Relaxed surfaces of Cu3V4O12 (Im-3)

Miller indices refer to the conventional cell with roughly a = 7.3 Å. A slab's termination, or an adsorbate's site, needn't be the most stable one. Unless it was free, the lattice is the bulk crystal's, which may come from another functional.

A (211) slab (9 Cu, 36 O and 12 V atoms, net moment 2.9 μB), relaxed in RPBE with the first 22 atoms held:
57
Lattice="6.318 0 0 0 10.3173 0 0 0 23.7514" pbc="T T F"
O 2.597 4.189 10.258
O 4.703 2.542 10.515
O 2.137 1.572 10.649
V 1.053 0 10.862
V 1.053 5.159 10.862
Cu 4.212 5.159 10.862
O 6.287 8.746 11.075
O 3.721 7.776 11.209
O 5.827 6.129 11.466
O 0.491 3.587 11.813
O 6.287 0.97 12.117
O 2.137 9.716 12.329
Cu 2.106 2.579 12.351
V 5.265 2.579 12.351
O 2.075 5.76 12.373
Cu 2.106 7.738 12.351
V 5.265 7.738 12.351
O 4.243 4.189 12.586
O 3.721 1.572 12.889
O 4.703 9.347 13.237
O 0.491 7.7 13.493
O 4.243 6.73 13.628
O 5.546 5.476 6.691
O 0.359 10.077 6.821
Cu 2.089 0.552 7.183
O 4.008 0.577 7.334
V 5.384 10.107 7.918
O 4.126 3.414 8.03
V 5.087 4.905 8.119
O 1.747 2.326 8.276
O 4.745 8.503 8.526
O 4.171 6.09 9.073
O 0.159 4.508 9.245
Cu 6.306 2.499 9.282
Cu 0.003 7.669 9.294
O 6.17 0.542 9.373
V 3.024 2.717 9.391
O 2.28 9.332 9.535
V 3.16 7.856 9.555
O 1.678 6.794 9.671
Cu 0.025 10.277 13.857
O 2.092 3.629 14.06
O 5.811 2.677 14.239
V 3.233 5.264 14.195
V 3.314 10.308 14.198
O 1.636 0.902 14.51
V 1.086 2.551 15.012
O 2.821 8.807 15.053
O 2.15 6.241 15.157
V 0.821 7.713 15.269
O 4.104 4.527 15.423
O 4.081 0.811 15.457
Cu 4.289 7.667 15.502
Cu 4.335 2.67 15.592
O 0.245 9.29 15.553
O 5.932 6.858 16.067
O 1.1 2.842 16.595

A (211) slab (9 Cu, 36 O and 12 V atoms, net moment 2.9 μB), relaxed in RPBE with the first 28 atoms held:
57
Lattice="6.318 0 0 0 10.3173 0 0 0 23.7514" pbc="T T F"
O 5.546 5.476 5.441
O 0.359 10.077 5.571
Cu 2.089 0.552 5.933
O 4.008 0.577 6.084
V 5.384 10.107 6.668
O 4.126 3.414 6.78
V 5.087 4.905 6.869
O 1.747 2.326 7.026
O 4.745 8.503 7.276
O 4.171 6.09 7.823
Cu 6.306 2.499 8.032
O 0.159 4.508 7.995
Cu 0.003 7.669 8.044
O 6.17 0.542 8.123
V 3.024 2.717 8.141
V 3.16 7.856 8.305
O 2.28 9.332 8.285
O 1.678 6.794 8.421
O 2.597 4.189 9.008
O 4.703 2.542 9.265
O 2.137 1.572 9.399
V 1.053 0 9.612
V 1.053 5.159 9.612
Cu 4.212 5.159 9.612
O 6.287 8.746 9.825
O 3.721 7.776 9.959
O 5.827 6.129 10.216
O 0.491 3.587 10.563
O 0.061 0.94 10.829
O 2.039 5.807 10.874
O 2.043 9.654 10.895
V 5.117 2.625 11.027
Cu 2.152 2.584 11.089
Cu 2.137 7.739 11.148
V 5.366 7.857 11.136
O 4.298 4.16 11.335
O 3.85 1.571 11.701
O 4.911 9.346 12.058
O 0.489 7.514 12.24
O 4.264 6.673 12.375
Cu 0.221 10.264 12.659
O 2.172 3.733 12.78
O 5.917 2.675 12.976
V 3.351 5.305 13.033
V 3.504 0.128 13.198
O 1.815 0.939 13.328
V 1.171 2.621 13.725
O 3.12 8.944 13.881
O 2.221 6.294 14.043
V 0.765 7.476 14.062
O 4.256 4.602 14.233
O 0.511 9.114 14.332
O 4.3 0.913 14.441
Cu 4.573 2.778 14.491
Cu 4.298 7.63 14.48
O 5.874 6.743 14.961
O 1.119 2.962 15.301

A (211) slab (9 Cu, 36 O and 12 V atoms, net moment 3 μB), relaxed in RPBE with the first 29 atoms held:
57
Lattice="6.318 0 0 0 10.3173 0 0 0 23.7514" pbc="T T F"
O 1.1 2.842 5.906
O 5.932 6.858 6.434
Cu 4.335 2.67 6.909
O 0.245 9.29 6.949
O 4.081 0.811 7.044
Cu 4.289 7.667 7
O 4.104 4.527 7.079
V 0.821 7.713 7.233
O 2.15 6.241 7.345
O 2.821 8.807 7.449
V 1.086 2.551 7.49
O 1.636 0.902 7.991
O 5.811 2.677 8.263
V 3.233 5.264 8.307
V 3.314 10.308 8.304
O 2.092 3.629 8.441
Cu 0.025 10.277 8.645
O 4.243 6.73 8.874
O 0.491 7.7 9.008
O 4.703 9.347 9.265
O 3.721 1.572 9.612
O 4.243 4.189 9.916
O 2.075 5.76 10.128
Cu 2.106 2.579 10.15
V 5.265 2.579 10.15
Cu 2.106 7.738 10.15
V 5.265 7.738 10.15
O 2.137 9.716 10.172
O 6.287 0.97 10.385
O 0.536 3.58 10.663
O 5.954 6.045 11.051
O 3.668 7.713 11.348
V 1.05 5.071 11.384
O 6.245 8.565 11.41
V 1.251 0.102 11.503
Cu 4.274 5.225 11.573
O 2.093 1.56 11.743
O 4.72 2.531 12.177
O 2.719 4.329 12.356
O 2.466 9.569 12.848
O 6.253 0.531 13.143
V 3.278 8.084 13.064
O 0.337 4.477 13.226
Cu 0.202 2.479 13.252
V 3.346 3.009 13.313
Cu 0.064 7.694 13.328
O 4.548 6.24 13.354
O 1.924 7.142 13.468
O 2.028 2.256 14.168
O 4.789 8.624 14.154
V 5.409 5.111 14.368
V 5.566 10.209 14.646
O 4.228 3.745 14.656
O 4.254 0.783 15.256
Cu 2.33 0.613 15.35
O 5.993 5.794 15.701
O 0.595 10.181 15.694

A (211) slab with H added as an adsorbate (9 Cu, 1 H, 36 O and 12 V atoms, net moment 1.9 μB), relaxed in RPBE with the first 28 atoms held:
58
Lattice="6.318 0 0 0 10.3173 0 0 0 23.7514" pbc="T T F"
O 5.546 5.476 5.441
O 0.359 10.077 5.571
Cu 2.089 0.552 5.933
O 4.008 0.577 6.084
V 5.384 10.107 6.668
O 4.126 3.414 6.78
V 5.087 4.905 6.869
O 1.747 2.326 7.026
O 4.745 8.503 7.276
O 4.171 6.09 7.823
Cu 6.306 2.499 8.032
O 0.159 4.508 7.995
Cu 0.003 7.669 8.044
O 6.17 0.542 8.123
V 3.024 2.717 8.141
V 3.16 7.856 8.305
O 2.28 9.332 8.285
O 1.678 6.794 8.421
O 2.597 4.189 9.008
O 4.703 2.542 9.265
O 2.137 1.572 9.399
V 1.053 0 9.612
V 1.053 5.159 9.612
Cu 4.212 5.159 9.612
O 6.287 8.746 9.825
O 3.721 7.776 9.959
O 5.827 6.129 10.216
O 0.491 3.587 10.563
O 6.258 0.984 10.786
O 2.012 5.825 10.894
O 2.014 9.705 10.929
V 5.188 2.406 10.999
Cu 2.137 2.575 11.076
Cu 2.117 7.76 11.18
V 5.341 7.764 11.155
O 4.248 4.211 11.389
O 3.788 1.588 11.664
O 4.809 9.358 12.083
O 4.309 6.689 12.358
O 0.532 7.72 12.413
Cu 0.171 10.178 12.573
O 2.149 3.573 12.803
V 3.497 5.045 12.787
O 5.908 2.571 12.933
V 3.488 10.271 13.161
O 1.723 0.719 13.366
V 1.142 2.442 13.717
O 3.08 8.791 13.915
O 2.179 6.079 13.973
O 4.262 4.432 14.115
V 0.9 7.199 14.158
Cu 4.31 7.426 14.308
O 4.259 0.779 14.403
Cu 4.571 2.625 14.475
O 5.862 6.453 14.752
O 1.048 2.775 15.296
H 1.778 9.039 15.349
O 0.956 8.516 15.405

A (211) slab with H added as an adsorbate (9 Cu, 1 H, 36 O and 12 V atoms, net moment 2 μB), relaxed in RPBE with the first 29 atoms held:
58
Lattice="6.318 0 0 0 10.3173 0 0 0 23.7514" pbc="T T F"
O 1.1 2.842 5.906
O 5.932 6.858 6.434
Cu 4.335 2.67 6.909
O 0.245 9.29 6.949
O 4.081 0.811 7.044
Cu 4.289 7.667 7
O 4.104 4.527 7.079
V 0.821 7.713 7.233
O 2.15 6.241 7.345
O 2.821 8.807 7.449
V 1.086 2.551 7.49
O 1.636 0.902 7.991
O 5.811 2.677 8.263
V 3.233 5.264 8.307
V 3.314 10.308 8.304
O 2.092 3.629 8.441
Cu 0.025 10.277 8.645
O 4.243 6.73 8.874
O 0.491 7.7 9.008
O 4.703 9.347 9.265
O 3.721 1.572 9.612
O 4.243 4.189 9.916
O 2.075 5.76 10.128
Cu 2.106 2.579 10.15
V 5.265 2.579 10.15
Cu 2.106 7.738 10.15
V 5.265 7.738 10.15
O 2.137 9.716 10.172
O 6.287 0.97 10.385
O 0.486 3.619 10.715
O 3.91 7.551 11.22
V 1.143 5.075 11.377
Cu 4.18 5.511 11.385
O 0.016 8.882 11.469
V 1.163 10.15 11.484
O 6.118 6.102 11.618
O 1.946 1.713 11.944
O 4.545 2.625 12.094
O 2.358 4.542 12.64
V 2.994 2.792 12.84
O 2.183 9.64 12.998
V 3.238 9.354 14.406
O 2.855 2.416 14.452
O 3.961 7.733 14.517
O 4.598 0.147 14.612
O 5.734 2.836 14.785
Cu 6.026 4.576 15.049
O 6.255 6.322 15.403
V 5.275 1.507 15.723
O 2.307 9.47 15.782
V 4.87 7.107 15.986
Cu 2.285 1.733 16.299
O 0.483 1.116 16.541
Cu 0.55 9.452 16.586
O 4.105 1.844 16.895
O 3.791 6.007 16.927
O 5.399 8.359 16.968
H 3.365 6.362 17.725

A (211) slab (9 Cu, 36 O and 12 V atoms, net moment 3 μB), relaxed in RPBE with the first 28 atoms held:
57
Lattice="6.318 0 0 0 10.3173 0 0 0 23.7514" pbc="T T F"
O 5.546 5.476 5.441
O 0.359 10.077 5.571
Cu 2.089 0.552 5.933
O 4.008 0.577 6.084
V 5.384 10.107 6.668
O 4.126 3.414 6.78
V 5.087 4.905 6.869
O 1.747 2.326 7.026
O 4.745 8.503 7.276
O 4.171 6.09 7.823
Cu 6.306 2.499 8.032
O 0.159 4.508 7.995
Cu 0.003 7.669 8.044
O 6.17 0.542 8.123
V 3.024 2.717 8.141
V 3.16 7.856 8.305
O 2.28 9.332 8.285
O 1.678 6.794 8.421
O 2.597 4.189 9.008
O 4.703 2.542 9.265
O 2.137 1.572 9.399
V 1.053 0 9.612
V 1.053 5.159 9.612
Cu 4.212 5.159 9.612
O 6.287 8.746 9.825
O 3.721 7.776 9.959
O 5.827 6.129 10.216
O 0.491 3.587 10.563
O 2.02 5.821 10.839
O 6.269 0.968 10.878
O 1.977 9.686 10.922
V 5.238 2.43 10.972
Cu 2.138 2.626 11.091
V 5.385 7.897 11.172
O 4.373 4.231 11.376
Cu 2.156 7.747 11.364
O 3.803 1.671 11.668
O 4.832 9.377 12.033
O 3.975 6.741 12.424
O 0.367 7.548 12.4
Cu 0.12 0.047 12.704
V 3.629 5.073 12.71
O 2.067 4.023 12.876
O 5.9 2.684 12.999
V 3.42 0.191 13.171
O 1.774 1.097 13.241
V 1.148 2.757 13.743
O 2.944 9.043 13.79
O 4.336 4.655 14.174
V 0.231 7.777 14.345
O 0.23 9.454 14.421
O 4.182 0.951 14.453
Cu 4.483 2.799 14.471
Cu 3.35 7.543 15
O 1.567 7.05 15.127
O 5.154 7.258 15.162
O 1.066 2.985 15.335

A (211) slab with S added as an adsorbate (9 Cu, 36 O, 1 S and 12 V atoms, net moment 0.9 μB), relaxed in RPBE with the first 29 atoms held:
58
Lattice="6.318 0 0 0 10.3173 0 0 0 23.7514" pbc="T T F"
O 1.1 2.842 5.906
O 5.932 6.858 6.434
Cu 4.335 2.67 6.909
O 0.245 9.29 6.949
O 4.081 0.811 7.044
Cu 4.289 7.667 7
O 4.104 4.527 7.079
V 0.821 7.713 7.233
O 2.15 6.241 7.345
O 2.821 8.807 7.449
V 1.086 2.551 7.49
O 1.636 0.902 7.991
O 5.811 2.677 8.263
V 3.233 5.264 8.307
V 3.314 10.308 8.304
O 2.092 3.629 8.441
Cu 0.025 10.277 8.645
O 4.243 6.73 8.874
O 0.491 7.7 9.008
O 4.703 9.347 9.265
O 3.721 1.572 9.612
O 4.243 4.189 9.916
O 2.075 5.76 10.128
Cu 2.106 2.579 10.15
V 5.265 2.579 10.15
Cu 2.106 7.738 10.15
V 5.265 7.738 10.15
O 2.137 9.716 10.172
O 6.287 0.97 10.385
O 0.516 3.657 10.697
O 5.968 6.172 11.188
V 1.072 5.12 11.404
O 0.006 8.832 11.427
V 1.096 10.165 11.447
O 3.73 7.72 11.524
Cu 4.265 5.319 11.582
O 1.981 1.766 11.922
O 4.751 2.528 12.104
O 2.698 4.441 12.413
V 3.13 2.733 12.79
O 2.344 9.686 12.811
V 3.315 8.26 13.2
O 0.274 4.583 13.336
O 6.152 0.594 13.429
Cu 0.029 2.592 13.47
O 2.128 7.301 13.798
O 4.625 6.388 13.924
O 2.984 2.255 14.402
O 4.402 9.048 14.562
V 5.695 5.35 14.653
V 5.71 10.176 14.874
Cu 2.138 0.755 15.089
Cu 0.997 7.831 15.51
O 0.936 9.693 15.631
O 4.97 3.892 15.692
O 0.405 6.107 15.759
O 5.165 1.303 15.939
S 6.02 2.681 15.858

A (211) slab with S added as an adsorbate (9 Cu, 36 O, 1 S and 12 V atoms, net moment 2.9 μB), relaxed in RPBE with the first 29 atoms held:
58
Lattice="6.318 0 0 0 10.3173 0 0 0 23.7514" pbc="T T F"
O 1.1 2.842 5.906
O 5.932 6.858 6.434
Cu 4.335 2.67 6.909
O 0.245 9.29 6.949
O 4.081 0.811 7.044
Cu 4.289 7.667 7
O 4.104 4.527 7.079
V 0.821 7.713 7.233
O 2.15 6.241 7.345
O 2.821 8.807 7.449
V 1.086 2.551 7.49
O 1.636 0.902 7.991
O 5.811 2.677 8.263
V 3.233 5.264 8.307
V 3.314 10.308 8.304
O 2.092 3.629 8.441
Cu 0.025 10.277 8.645
O 4.243 6.73 8.874
O 0.491 7.7 9.008
O 4.703 9.347 9.265
O 3.721 1.572 9.612
O 4.243 4.189 9.916
O 2.075 5.76 10.128
Cu 2.106 2.579 10.15
V 5.265 2.579 10.15
Cu 2.106 7.738 10.15
V 5.265 7.738 10.15
O 2.137 9.716 10.172
O 6.287 0.97 10.385
O 0.563 3.651 10.65
O 5.871 6.121 11.061
O 3.678 7.772 11.331
V 1.031 5.147 11.414
O 6.274 8.767 11.436
V 1.182 10.284 11.461
Cu 4.214 5.15 11.585
O 2.099 1.551 11.886
O 4.798 2.527 11.943
O 2.619 4.178 12.304
O 1.617 6.861 12.944
V 3.049 7.872 12.945
O 2.21 9.379 12.859
Cu 6.296 2.543 13.209
V 3 2.749 13.231
O 0.14 4.55 13.179
Cu 6.205 7.732 13.223
O 4.214 6.162 13.37
O 6.184 0.554 13.475
O 4.58 8.6 14.02
O 1.64 2.577 14.279
V 5.148 4.996 14.32
O 3.668 0.905 14.502
O 4.131 3.521 14.474
V 5.05 10.233 14.559
Cu 2.058 1.091 15.604
O 5.666 5.61 15.717
O 5.715 10.157 16.246
S 0.758 0.283 17.072

A (211) slab (9 Cu, 36 O and 12 V atoms, net moment 3 μB), relaxed in RPBE with the first 29 atoms held:
57
Lattice="6.318 0 0 0 10.3173 0 0 0 23.7514" pbc="T T F"
O 1.1 2.842 5.906
O 5.932 6.858 6.434
Cu 4.335 2.67 6.909
O 0.245 9.29 6.949
O 4.081 0.811 7.044
Cu 4.289 7.667 7
O 4.104 4.527 7.079
V 0.821 7.713 7.233
O 2.15 6.241 7.345
O 2.821 8.807 7.449
V 1.086 2.551 7.49
O 1.636 0.902 7.991
O 5.811 2.677 8.263
V 3.233 5.264 8.307
V 3.314 10.308 8.304
O 2.092 3.629 8.441
Cu 0.025 10.277 8.645
O 4.243 6.73 8.874
O 0.491 7.7 9.008
O 4.703 9.347 9.265
O 3.721 1.572 9.612
O 4.243 4.189 9.916
O 2.075 5.76 10.128
Cu 2.106 2.579 10.15
V 5.265 2.579 10.15
Cu 2.106 7.738 10.15
V 5.265 7.738 10.15
O 2.137 9.716 10.172
O 6.287 0.97 10.385
O 0.561 3.67 10.577
O 5.89 6.203 11.075
V 1 5.099 11.386
O 3.699 7.84 11.362
V 1.199 10.268 11.45
Cu 4.198 5.199 11.561
O 0.035 8.916 11.627
O 2.072 1.682 11.921
O 4.87 2.568 11.866
O 2.527 4.313 12.312
O 2.356 9.651 12.844
O 0.126 4.597 13.126
V 3.174 8.126 13.064
V 2.79 2.828 13.247
O 4.227 6.162 13.308
Cu 6.118 2.554 13.421
O 1.76 7.242 13.432
Cu 6.291 7.927 13.503
O 5.367 0.923 14.169
O 4.554 8.565 14.233
O 1.566 2.565 14.323
V 5.096 4.997 14.266
O 4.068 3.485 14.385
V 4.967 10.064 15.307
O 5.58 5.626 15.664
O 3.555 0.087 16.206
O 0.004 9.764 16.313
Cu 1.772 10.15 16.372

A (211) slab (9 Cu, 36 O and 12 V atoms, net moment 2.9 μB), relaxed in RPBE with the first 37 atoms held:
57
Lattice="6.318 0 0 0 10.3173 0 0 0 23.7514" pbc="T T F"
O 5.546 5.476 5.441
O 0.359 10.077 5.571
Cu 2.089 0.552 5.933
O 4.008 0.577 6.084
V 5.384 10.107 6.668
O 4.126 3.414 6.78
V 5.087 4.905 6.869
O 1.747 2.326 7.026
O 4.745 8.503 7.276
O 4.171 6.09 7.823
Cu 6.306 2.499 8.032
O 0.159 4.508 7.995
Cu 0.003 7.669 8.044
O 6.17 0.542 8.123
V 3.024 2.717 8.141
V 3.16 7.856 8.305
O 2.28 9.332 8.285
O 1.678 6.794 8.421
O 2.597 4.189 9.008
O 4.703 2.542 9.265
O 2.137 1.572 9.399
V 1.053 0 9.612
V 1.053 5.159 9.612
Cu 4.212 5.159 9.612
O 6.287 8.746 9.825
O 3.721 7.776 9.959
O 5.827 6.129 10.216
O 0.491 3.587 10.563
O 6.287 0.97 10.867
Cu 2.106 2.579 11.101
V 5.265 2.579 11.101
O 2.075 5.76 11.123
Cu 2.106 7.738 11.101
V 5.265 7.738 11.101
O 2.137 9.716 11.079
O 4.243 4.189 11.336
O 3.721 1.572 11.639
O 4.856 9.308 12.003
O 0.468 7.516 12.194
O 4.299 6.699 12.332
Cu 0.145 10.188 12.661
O 2.097 3.626 12.804
V 3.303 5.231 12.86
V 3.383 0.023 12.985
O 5.839 2.668 12.964
O 1.68 0.879 13.342
O 3.014 8.85 13.745
V 1.104 2.544 13.763
O 2.213 6.261 13.925
V 0.753 7.43 13.987
O 4.134 4.503 14.109
O 4.178 0.819 14.244
Cu 4.262 7.567 14.311
O 0.422 9.053 14.338
Cu 4.395 2.674 14.363
O 5.837 6.635 14.8
O 1.082 2.885 15.337

A (211) slab with N added as an adsorbate (9 Cu, 1 N, 36 O and 12 V atoms, net moment 2 μB), relaxed in RPBE with the first 36 atoms held:
58
Lattice="6.318 0 0 0 10.3173 0 0 0 23.7514" pbc="T T F"
O 1.1 2.842 5.906
O 5.932 6.858 6.434
Cu 4.335 2.67 6.909
O 0.245 9.29 6.949
O 4.081 0.811 7.044
Cu 4.289 7.667 7
O 4.104 4.527 7.079
V 0.821 7.713 7.233
O 2.15 6.241 7.345
O 2.821 8.807 7.449
V 1.086 2.551 7.49
O 1.636 0.902 7.991
O 5.811 2.677 8.263
V 3.233 5.264 8.307
V 3.314 10.308 8.304
O 2.092 3.629 8.441
Cu 0.025 10.277 8.645
O 4.243 6.73 8.874
O 0.491 7.7 9.008
O 4.703 9.347 9.265
O 3.721 1.572 9.612
O 4.243 4.189 9.916
O 2.075 5.76 10.128
Cu 2.106 2.579 10.15
V 5.265 2.579 10.15
Cu 2.106 7.738 10.15
V 5.265 7.738 10.15
O 2.137 9.716 10.172
O 6.287 0.97 10.385
O 0.491 3.587 10.688
O 5.827 6.129 11.036
O 3.721 7.776 11.292
O 6.287 8.746 11.427
V 1.053 0 11.639
V 1.053 5.159 11.639
Cu 4.212 5.159 11.639
O 2.128 1.591 11.841
O 4.732 2.452 12.105
O 2.616 4.201 12.312
O 1.598 6.785 12.857
O 2.263 9.313 12.864
V 3.126 2.702 13.044
V 3.053 7.777 12.962
Cu 6.246 7.827 13.234
O 0.013 0.528 13.266
Cu 0.13 2.473 13.301
O 0.205 4.464 13.26
O 4.25 6.159 13.367
O 2.013 2.199 14.301
V 5.139 4.942 14.374
O 4.184 3.498 14.498
N 5.146 8.537 14.579
O 3.863 8.34 14.687
V 5.87 10.28 14.948
Cu 2.609 0.749 15.563
O 4.516 0.719 15.605
O 5.614 5.489 15.806
O 0.923 10.268 15.944

A (211) slab with N added as an adsorbate (9 Cu, 1 N, 36 O and 12 V atoms, net moment 3.1 μB), relaxed in RPBE with the first 36 atoms held:
58
Lattice="6.318 0 0 0 10.3173 0 0 0 23.7514" pbc="T T F"
O 1.1 2.842 5.906
O 5.932 6.858 6.434
Cu 4.335 2.67 6.909
O 0.245 9.29 6.949
O 4.081 0.811 7.044
Cu 4.289 7.667 7
O 4.104 4.527 7.079
V 0.821 7.713 7.233
O 2.15 6.241 7.345
O 2.821 8.807 7.449
V 1.086 2.551 7.49
O 1.636 0.902 7.991
O 5.811 2.677 8.263
V 3.233 5.264 8.307
V 3.314 10.308 8.304
O 2.092 3.629 8.441
Cu 0.025 10.277 8.645
O 4.243 6.73 8.874
O 0.491 7.7 9.008
O 4.703 9.347 9.265
O 3.721 1.572 9.612
O 4.243 4.189 9.916
O 2.075 5.76 10.128
Cu 2.106 2.579 10.15
V 5.265 2.579 10.15
Cu 2.106 7.738 10.15
V 5.265 7.738 10.15
O 2.137 9.716 10.172
O 6.287 0.97 10.385
O 0.491 3.587 10.688
O 5.827 6.129 11.036
O 3.721 7.776 11.292
O 6.287 8.746 11.427
V 1.053 0 11.639
V 1.053 5.159 11.639
Cu 4.212 5.159 11.639
O 2.075 1.492 11.838
O 4.697 2.451 12.087
O 2.639 4.15 12.332
N 1.685 6.689 12.87
O 2.319 9.328 12.999
Cu 0.005 7.646 13.11
V 3.268 7.949 13.063
O 6.192 0.488 13.2
Cu 0.083 2.43 13.241
V 3.154 2.736 13.181
O 0.219 4.407 13.272
O 4.374 6.085 13.37
O 4.823 8.504 14.056
O 1.86 2.194 14.236
O 2.033 6.844 14.156
V 5.189 4.902 14.395
O 4.142 3.459 14.552
V 5.486 10.107 14.7
O 4.124 0.571 15.316
Cu 2.203 0.567 15.422
O 5.673 5.519 15.795
O 0.479 10.092 15.77

A (211) slab with N added as an adsorbate (9 Cu, 1 N, 36 O and 12 V atoms, net moment 2.1 μB), relaxed in RPBE with the first 36 atoms held:
58
Lattice="6.318 0 0 0 10.3173 0 0 0 23.7514" pbc="T T F"
O 1.1 2.842 5.906
O 5.932 6.858 6.434
Cu 4.335 2.67 6.909
O 0.245 9.29 6.949
O 4.081 0.811 7.044
Cu 4.289 7.667 7
O 4.104 4.527 7.079
V 0.821 7.713 7.233
O 2.15 6.241 7.345
O 2.821 8.807 7.449
V 1.086 2.551 7.49
O 1.636 0.902 7.991
O 5.811 2.677 8.263
V 3.233 5.264 8.307
V 3.314 10.308 8.304
O 2.092 3.629 8.441
Cu 0.025 10.277 8.645
O 4.243 6.73 8.874
O 0.491 7.7 9.008
O 4.703 9.347 9.265
O 3.721 1.572 9.612
O 4.243 4.189 9.916
O 2.075 5.76 10.128
Cu 2.106 2.579 10.15
V 5.265 2.579 10.15
Cu 2.106 7.738 10.15
V 5.265 7.738 10.15
O 2.137 9.716 10.172
O 6.287 0.97 10.385
O 0.491 3.587 10.688
O 5.827 6.129 11.036
O 3.721 7.776 11.292
O 6.287 8.746 11.427
V 1.053 0 11.639
V 1.053 5.159 11.639
Cu 4.212 5.159 11.639
O 2.14 1.522 11.873
O 4.744 2.485 11.992
O 2.613 4.156 12.335
O 1.752 6.659 12.745
O 2.381 9.373 12.933
V 3.326 7.595 13.071
Cu 6.31 2.445 13.235
V 3.011 2.676 13.151
O 6.217 0.475 13.254
O 0.152 4.47 13.27
Cu 0.279 7.681 13.403
O 4.228 6.024 13.487
O 4.909 8.419 14.04
N 1.983 8.725 14.057
O 1.742 2.379 14.217
V 5.142 4.765 14.441
O 4.188 3.287 14.537
V 5.402 10.029 14.691
O 3.917 0.331 15.239
Cu 2.114 10.119 15.508
O 5.657 5.298 15.864
O 0.247 9.977 15.93

A (211) slab with N added as an adsorbate (9 Cu, 1 N, 36 O and 12 V atoms), relaxed in RPBE with the first 37 atoms held:
58
Lattice="6.318 0 0 0 10.3173 0 0 0 23.7514" pbc="T T F"
O 5.546 5.476 5.441
O 0.359 10.077 5.571
Cu 2.089 0.552 5.933
O 4.008 0.577 6.084
V 5.384 10.107 6.668
O 4.126 3.414 6.78
V 5.087 4.905 6.869
O 1.747 2.326 7.026
O 4.745 8.503 7.276
O 4.171 6.09 7.823
Cu 6.306 2.499 8.032
O 0.159 4.508 7.995
Cu 0.003 7.669 8.044
O 6.17 0.542 8.123
V 3.024 2.717 8.141
V 3.16 7.856 8.305
O 2.28 9.332 8.285
O 1.678 6.794 8.421
O 2.597 4.189 9.008
O 4.703 2.542 9.265
O 2.137 1.572 9.399
V 1.053 0 9.612
V 1.053 5.159 9.612
Cu 4.212 5.159 9.612
O 6.287 8.746 9.825
O 3.721 7.776 9.959
O 5.827 6.129 10.216
O 0.491 3.587 10.563
O 6.287 0.97 10.867
Cu 2.106 2.579 11.101
V 5.265 2.579 11.101
O 2.075 5.76 11.123
Cu 2.106 7.738 11.101
V 5.265 7.738 11.101
O 2.137 9.716 11.079
O 4.243 4.189 11.336
O 3.721 1.572 11.639
O 4.605 9.264 12.185
O 0.531 7.777 12.348
V 3.111 5.244 12.468
O 4.219 6.556 12.49
Cu 0.019 10.104 12.517
V 3.343 0.182 12.684
O 2.268 3.412 12.923
O 5.792 2.693 13.012
O 1.533 0.662 13.332
V 1.069 2.392 13.755
O 1.889 5.759 13.804
V 1.179 7.359 14.007
O 4.025 0.736 14.135
O 2.547 8.308 14.434
Cu 4.389 2.497 14.611
Cu 4.274 7.54 14.908
O 4.303 4.404 14.987
O 6.185 7.488 15.063
O 1.022 2.645 15.343
N 4.026 4.809 16.19
O 3.871 6.033 16.332

A (211) slab (9 Cu, 36 O and 12 V atoms, net moment 2.9 μB), relaxed in RPBE with the first 36 atoms held:
57
Lattice="6.318 0 0 0 10.3173 0 0 0 23.7514" pbc="T T F"
O 1.1 2.842 5.906
O 5.932 6.858 6.434
Cu 4.335 2.67 6.909
O 0.245 9.29 6.949
O 4.081 0.811 7.044
Cu 4.289 7.667 7
O 4.104 4.527 7.079
V 0.821 7.713 7.233
O 2.15 6.241 7.345
O 2.821 8.807 7.449
V 1.086 2.551 7.49
O 1.636 0.902 7.991
O 5.811 2.677 8.263
V 3.233 5.264 8.307
V 3.314 10.308 8.304
O 2.092 3.629 8.441
Cu 0.025 10.277 8.645
O 4.243 6.73 8.874
O 0.491 7.7 9.008
O 4.703 9.347 9.265
O 3.721 1.572 9.612
O 4.243 4.189 9.916
O 2.075 5.76 10.128
Cu 2.106 2.579 10.15
V 5.265 2.579 10.15
Cu 2.106 7.738 10.15
V 5.265 7.738 10.15
O 2.137 9.716 10.172
O 6.287 0.97 10.385
O 0.491 3.587 10.688
O 5.827 6.129 11.036
O 3.721 7.776 11.292
O 6.287 8.746 11.427
V 1.053 0 11.639
V 1.053 5.159 11.639
Cu 4.212 5.159 11.639
O 2.117 1.526 11.851
O 4.707 2.499 12.031
O 2.597 4.159 12.337
O 1.674 6.767 12.813
V 3.165 7.838 12.949
O 2.283 9.304 12.989
O 6.175 0.512 13.145
Cu 0.013 2.472 13.229
V 3.064 2.698 13.154
Cu 0.01 7.654 13.203
O 0.147 4.482 13.256
O 4.167 6.078 13.435
O 4.752 8.479 13.976
O 1.767 2.264 14.238
V 5.095 4.9 14.389
O 4.13 3.406 14.516
V 5.394 10.076 14.596
O 4.019 0.548 15.181
Cu 2.097 0.509 15.323
O 0.369 10.039 15.695
O 5.577 5.487 15.802

A (211) slab with Cl added as an adsorbate (1 Cl, 9 Cu, 36 O and 12 V atoms, net moment 4 μB), relaxed in RPBE with the first 29 atoms held:
58
Lattice="6.318 0 0 0 10.3173 0 0 0 23.7514" pbc="T T F"
O 1.1 2.842 5.906
O 5.932 6.858 6.434
Cu 4.335 2.67 6.909
O 0.245 9.29 6.949
O 4.081 0.811 7.044
Cu 4.289 7.667 7
O 4.104 4.527 7.079
V 0.821 7.713 7.233
O 2.15 6.241 7.345
O 2.821 8.807 7.449
V 1.086 2.551 7.49
O 1.636 0.902 7.991
O 5.811 2.677 8.263
V 3.233 5.264 8.307
V 3.314 10.308 8.304
O 2.092 3.629 8.441
Cu 0.025 10.277 8.645
O 4.243 6.73 8.874
O 0.491 7.7 9.008
O 4.703 9.347 9.265
O 3.721 1.572 9.612
O 4.243 4.189 9.916
O 2.075 5.76 10.128
Cu 2.106 2.579 10.15
V 5.265 2.579 10.15
Cu 2.106 7.738 10.15
V 5.265 7.738 10.15
O 2.137 9.716 10.172
O 6.287 0.97 10.385
O 0.566 3.618 10.675
O 5.856 6.058 11.032
V 1.03 5.18 11.42
O 3.709 7.73 11.36
O 6.269 8.641 11.362
V 1.184 0.041 11.475
Cu 4.205 5.12 11.599
O 2.165 1.49 11.828
O 4.781 2.535 11.933
O 2.615 4.141 12.327
O 1.647 6.715 12.697
O 2.214 9.308 12.84
V 3.047 7.818 13.043
O 6.167 0.557 13.094
Cu 6.305 2.497 13.175
O 0.14 4.477 13.221
Cu 0.061 7.666 13.185
V 3.018 2.742 13.256
O 4.204 6.057 13.385
O 4.827 8.534 13.837
O 1.672 2.405 14.193
V 5.138 4.912 14.348
O 4.127 3.392 14.507
V 5.329 10.127 14.475
O 3.845 0.533 14.942
Cu 2.09 10.139 15.404
Cl 2.447 7.833 15.485
O 5.649 5.535 15.732
O 0.195 10.086 15.7
